Relaxed surfaces of Sr3Fe2O6 (I4/mmm)

Miller indices refer to the conventional cell with roughly a = 3.9 Å, c = 20.0 Å. A slab's termination, or an adsorbate's site, needn't be the most stable one. Unless it was free, the lattice is the bulk crystal's, which may come from another functional.

A (101) slab with H added as an adsorbate (8 Fe, 1 H, 24 O and 12 Sr atoms, net moment 1 μB), relaxed in RPBE with the first 22 atoms held:
45
Lattice="7.8938 0 0 -1.9735 10.4091 0 0 0 22.4946" pbc="T T F"
O 0.001 2.143 6.35
O 3.948 2.143 6.35
Fe 1.974 2.529 6.654
Fe 5.921 2.529 6.654
O 1.975 4.312 7.24
O 5.922 4.312 7.24
Sr 1.973 6.761 7.571
Sr 5.92 6.761 7.571
O -0.001 8.542 7.653
O 3.946 8.542 7.653
Sr 0.001 0.007 7.962
Sr 3.948 0.007 7.962
O 1.974 1.584 8.363
O 5.921 1.584 8.363
Sr 0.001 3.663 8.745
Sr 3.947 3.663 8.745
O -0.001 6.134 9.27
O 3.946 6.134 9.27
Fe -0.001 8.044 9.576
Fe 3.946 8.044 9.576
O 1.973 8.417 9.691
O 5.92 8.417 9.691
O 3.944 1.245 10.3
O 0.005 1.26 10.296
Fe 1.983 1.637 10.415
Fe 5.912 1.614 10.405
O 5.895 3.527 10.681
O 1.991 3.554 10.723
Sr 5.86 5.921 11.053
Sr 1.931 6.03 11.318
O 3.959 8.068 11.619
O 0.034 8.055 11.717
Sr 5.937 9.709 12.01
Sr 1.979 9.703 12.084
O 1.98 1.142 12.335
O 5.921 1.147 12.321
Sr -0.003 2.9 12.434
Sr 3.946 2.942 12.425
O 0.009 5.291 12.803
O 3.976 5.399 12.791
Fe -0.522 7.005 13.246
Fe 4.157 7.193 13.356
O 5.846 7.791 13.883
O 2.592 8.151 14.072
H 2.132 7.794 14.847

A (101) slab with H added as an adsorbate (8 Fe, 1 H, 24 O and 12 Sr atoms, net moment 1 μB), relaxed in RPBE with the first 22 atoms held:
45
Lattice="7.8938 0 0 -1.9735 10.4091 0 0 0 22.4946" pbc="T T F"
O 0.001 2.143 6.35
O 3.948 2.143 6.35
Fe 1.974 2.529 6.654
Fe 5.921 2.529 6.654
O 1.975 4.312 7.24
O 5.922 4.312 7.24
Sr 1.973 6.761 7.571
Sr 5.92 6.761 7.571
O -0.001 8.542 7.653
O 3.946 8.542 7.653
Sr 0.001 0.007 7.962
Sr 3.948 0.007 7.962
O 1.974 1.584 8.363
O 5.921 1.584 8.363
Sr 0.001 3.663 8.745
Sr 3.947 3.663 8.745
O -0.001 6.134 9.27
O 3.946 6.134 9.27
Fe -0.001 8.044 9.576
Fe 3.946 8.044 9.576
O 1.973 8.417 9.691
O 5.92 8.417 9.691
O 3.942 1.222 10.302
O -0.005 1.283 10.303
Fe 1.979 1.622 10.406
Fe 5.898 1.621 10.416
O 2.015 3.53 10.733
O 5.844 3.544 10.755
Sr 6.001 6.039 11.17
Sr 1.962 6.037 11.289
O -0.036 8.055 11.574
O 3.964 8.018 11.653
Sr 5.936 9.679 12.011
Sr 1.966 9.569 12.071
O 1.976 1.097 12.334
O 5.912 1.102 12.33
Sr -0.012 2.904 12.414
Sr 3.923 2.76 12.459
O -0.035 5.312 12.689
O 3.592 5.17 13.334
Fe -0.007 7.112 13.36
Fe 4.198 7.202 13.385
O 1.801 7.51 13.631
O 6.017 7.531 13.696
H 2.836 5.283 13.941

A (101) slab (8 Fe, 24 O and 12 Sr atoms), relaxed in RPBE with the first 22 atoms held:
44
Lattice="7.8938 0 0 -1.9735 10.4091 0 0 0 22.4946" pbc="T T F"
O 0.001 2.143 6.35
O 3.948 2.143 6.35
Fe 1.974 2.529 6.654
Fe 5.921 2.529 6.654
O 1.975 4.312 7.24
O 5.922 4.312 7.24
Sr 1.973 6.761 7.571
Sr 5.92 6.761 7.571
O -0.001 8.542 7.653
O 3.946 8.542 7.653
Sr 0.001 0.007 7.962
Sr 3.948 0.007 7.962
O 1.974 1.584 8.363
O 5.921 1.584 8.363
Sr 0.001 3.663 8.745
Sr 3.947 3.663 8.745
O -0.001 6.134 9.27
O 3.946 6.134 9.27
Fe -0.001 8.044 9.576
Fe 3.946 8.044 9.576
O 1.973 8.417 9.691
O 5.92 8.417 9.691
O 0.001 1.245 10.3
O 3.947 1.247 10.3
Fe 1.974 1.617 10.415
Fe 5.921 1.616 10.415
O 1.972 3.529 10.72
O 5.921 3.528 10.721
Sr 1.97 6 11.245
Sr 5.918 6 11.247
O 0.006 8.08 11.632
O 3.951 8.079 11.63
Sr 1.976 9.659 12.032
Sr 5.922 9.659 12.032
O 1.974 1.119 12.336
O 5.922 1.117 12.336
Sr 0 2.904 12.417
Sr 3.946 2.904 12.417
O -0.002 5.35 12.75
O 3.944 5.35 12.748
Fe -0.004 7.133 13.339
Fe 3.941 7.133 13.338
O 1.98 7.519 13.644
O 5.923 7.518 13.643
